Relaxed point defects in WAlN3 (Cc)

Each is one defect in a periodic cell, named by the atoms that it adds and removes. Nearby atoms may have rearranged, and its site needn't be the most stable one. Unless it was free, the lattice is the bulk crystal's, which may come from another functional.

One interstitial H atom (Al12HN36W12, charge +1), loosely relaxed in r2SCAN:
61
Lattice="-9.8774 0 -0.0642 -4.9387 8.9891 -0.0321 -0.0697 0 -10.7825" pbc="T T T"
H -10.01 2.125 -10.371
N -7.191 2.236 -10.177
N -12.183 5.292 -10.228
N -7.203 8.244 -10.178
N -2.777 2.227 -10.122
N -7.74 5.193 -10.144
N -12.682 8.256 -10.142
N -9.938 1.359 -9.679
N -4.945 4.132 -9.506
N -9.889 7.147 -9.539
Al -1.829 0.818 -9.251
W -8.13 0.943 -9.318
Al -6.715 3.859 -9.268
W -3.226 3.912 -9.284
Al -11.67 6.829 -9.317
W -8.173 6.889 -9.308
N -2.244 0.706 -7.459
N -7.694 0.783 -7.494
N -7.213 3.698 -7.496
N -12.147 6.706 -7.52
N -2.772 3.755 -7.422
N -7.716 6.741 -7.447
N -9.877 4.83 -6.853
N -4.933 7.857 -6.863
N -4.922 1.819 -6.821
W -13.092 8.064 -6.67
W -3.206 2.065 -6.588
Al -6.693 2.163 -6.586
Al -11.658 5.14 -6.621
W -8.162 5.057 -6.611
Al -6.721 8.131 -6.592
N -7.192 2.269 -4.796
N -12.139 5.272 -4.83
N -12.66 8.216 -4.808
N -7.185 8.259 -4.796
N -2.766 2.224 -4.724
N -7.72 5.214 -4.745
N -9.858 1.159 -4.167
N -4.928 4.148 -4.109
N -9.863 7.16 -4.149
Al -1.763 0.836 -3.875
W -8.146 0.911 -3.928
Al -6.709 3.834 -3.895
W -3.209 3.91 -3.892
Al -11.644 6.832 -3.944
W -8.147 6.907 -3.921
N -7.697 0.749 -2.052
N -2.204 0.708 -2.066
N -7.179 3.686 -2.088
N -12.107 6.706 -2.141
N -7.696 6.745 -2.052
N -2.751 3.752 -2.027
N -4.886 1.787 -1.416
N -9.848 4.788 -1.418
N -4.891 7.814 -1.397
W -13.052 8.054 -1.256
Al -6.652 2.122 -1.246
W -3.169 2.06 -1.202
Al -11.63 5.142 -1.244
W -8.127 5.056 -1.226
Al -6.684 8.124 -1.206

One interstitial H atom (Al12HN36W12, charge -1), loosely relaxed in r2SCAN:
61
Lattice="-9.8774 0 -0.0642 -4.9387 8.9891 -0.0321 -0.0697 0 -10.7825" pbc="T T T"
N -7.189 2.249 -10.316
N -7.66 5.226 -10.247
N -12.171 5.28 -10.207
N -7.223 8.27 -10.194
N -2.784 2.229 -10.097
N -12.626 8.26 -10.137
N -9.863 1.161 -9.497
N -9.845 7.079 -9.467
Al -6.752 3.784 -9.389
N -4.948 4.135 -9.397
Al -1.777 0.827 -9.254
W -8.129 0.983 -9.282
Al -11.65 6.835 -9.301
W -8.112 6.857 -9.328
W -3.216 3.909 -9.247
N -7.544 3.456 -7.778
N -2.307 0.659 -7.478
N -7.559 6.628 -7.495
N -12.127 6.653 -7.514
N -7.612 0.701 -7.442
N -2.676 3.726 -7.404
N -4.909 7.861 -6.856
N -4.926 1.94 -6.839
N -9.789 4.888 -6.754
W -13.064 8.039 -6.659
W -3.201 2.054 -6.585
Al -6.725 2.246 -6.624
W -8.037 4.953 -6.646
Al -11.586 5.129 -6.588
Al -6.696 8.102 -6.617
H -6.416 4.157 -5.958
N -7.224 2.215 -4.815
N -12.112 5.261 -4.8
N -12.691 8.18 -4.781
N -7.206 8.273 -4.843
N -2.787 2.218 -4.716
N -7.847 5.285 -4.688
N -9.887 1.164 -4.128
Al -6.723 3.882 -4.072
N -9.921 7.274 -4.075
N -4.904 4.177 -4.005
Al -1.783 0.819 -3.886
W -8.167 0.883 -3.931
W -3.188 3.903 -3.861
Al -11.669 6.836 -3.902
W -8.201 6.953 -3.92
N -7.191 3.695 -2.222
N -7.662 0.725 -2.079
N -2.238 0.691 -2.083
N -12.142 6.687 -2.104
N -7.661 6.764 -2.073
N -2.697 3.735 -1.999
N -4.877 1.865 -1.452
N -9.833 4.849 -1.457
N -4.889 7.852 -1.354
Al -6.675 2.156 -1.316
W -8.096 5.052 -1.308
W -3.159 2.058 -1.186
Al -11.61 5.141 -1.216
W -13.042 8.069 -1.215
Al -6.68 8.131 -1.208

One interstitial H atom (Al12HN36W12, atomic moments summing to 0.9 μB), loosely relaxed in r2SCAN:
61
Lattice="-9.8774 0 -0.0642 -4.9387 8.9891 -0.0321 -0.0697 0 -10.7825" pbc="T T T"
N -7.159 2.255 -10.238
N -12.127 5.238 -10.216
N -7.727 5.196 -10.161
N -7.202 8.25 -10.181
N -2.84 2.209 -10.111
N -12.673 8.192 -10.102
H -10.045 2.409 -9.978
N -9.987 1.463 -9.571
N -4.939 4.187 -9.498
N -9.872 7.128 -9.541
W -8.152 0.966 -9.389
Al -1.839 0.827 -9.251
Al -6.705 3.839 -9.302
W -3.227 3.905 -9.272
Al -11.658 6.804 -9.313
W -8.156 6.884 -9.312
N -7.706 0.733 -7.518
N -2.293 0.678 -7.463
N -7.218 3.681 -7.529
N -12.137 6.657 -7.524
N -7.711 6.722 -7.451
N -2.773 3.727 -7.407
N -4.933 7.838 -6.862
N -4.95 1.824 -6.815
N -9.875 4.8 -6.848
W -13.08 8.042 -6.697
W -3.23 2.043 -6.582
Al -6.742 2.119 -6.631
W -8.156 5.034 -6.629
Al -11.655 5.114 -6.611
Al -6.71 8.118 -6.6
N -7.209 2.272 -4.831
N -7.704 5.21 -4.767
N -12.121 5.253 -4.812
N -12.634 8.203 -4.834
N -7.194 8.254 -4.805
N -2.774 2.207 -4.718
N -9.862 1.131 -4.169
N -4.92 4.149 -4.11
N -9.861 7.137 -4.149
W -8.141 0.895 -3.955
Al -1.761 0.823 -3.876
Al -6.702 3.822 -3.927
W -3.202 3.897 -3.885
Al -11.65 6.834 -3.929
W -8.143 6.895 -3.931
N -2.216 0.71 -2.071
N -7.677 0.77 -2.101
N -7.169 3.708 -2.123
N -12.097 6.737 -2.121
N -7.681 6.754 -2.064
N -2.736 3.76 -2.021
N -4.884 1.821 -1.47
N -9.837 4.812 -1.448
N -4.894 7.835 -1.372
Al -6.662 2.133 -1.281
W -3.173 2.066 -1.206
W -8.115 5.062 -1.244
Al -11.62 5.165 -1.247
W -13.057 8.09 -1.217
Al -6.678 8.136 -1.205
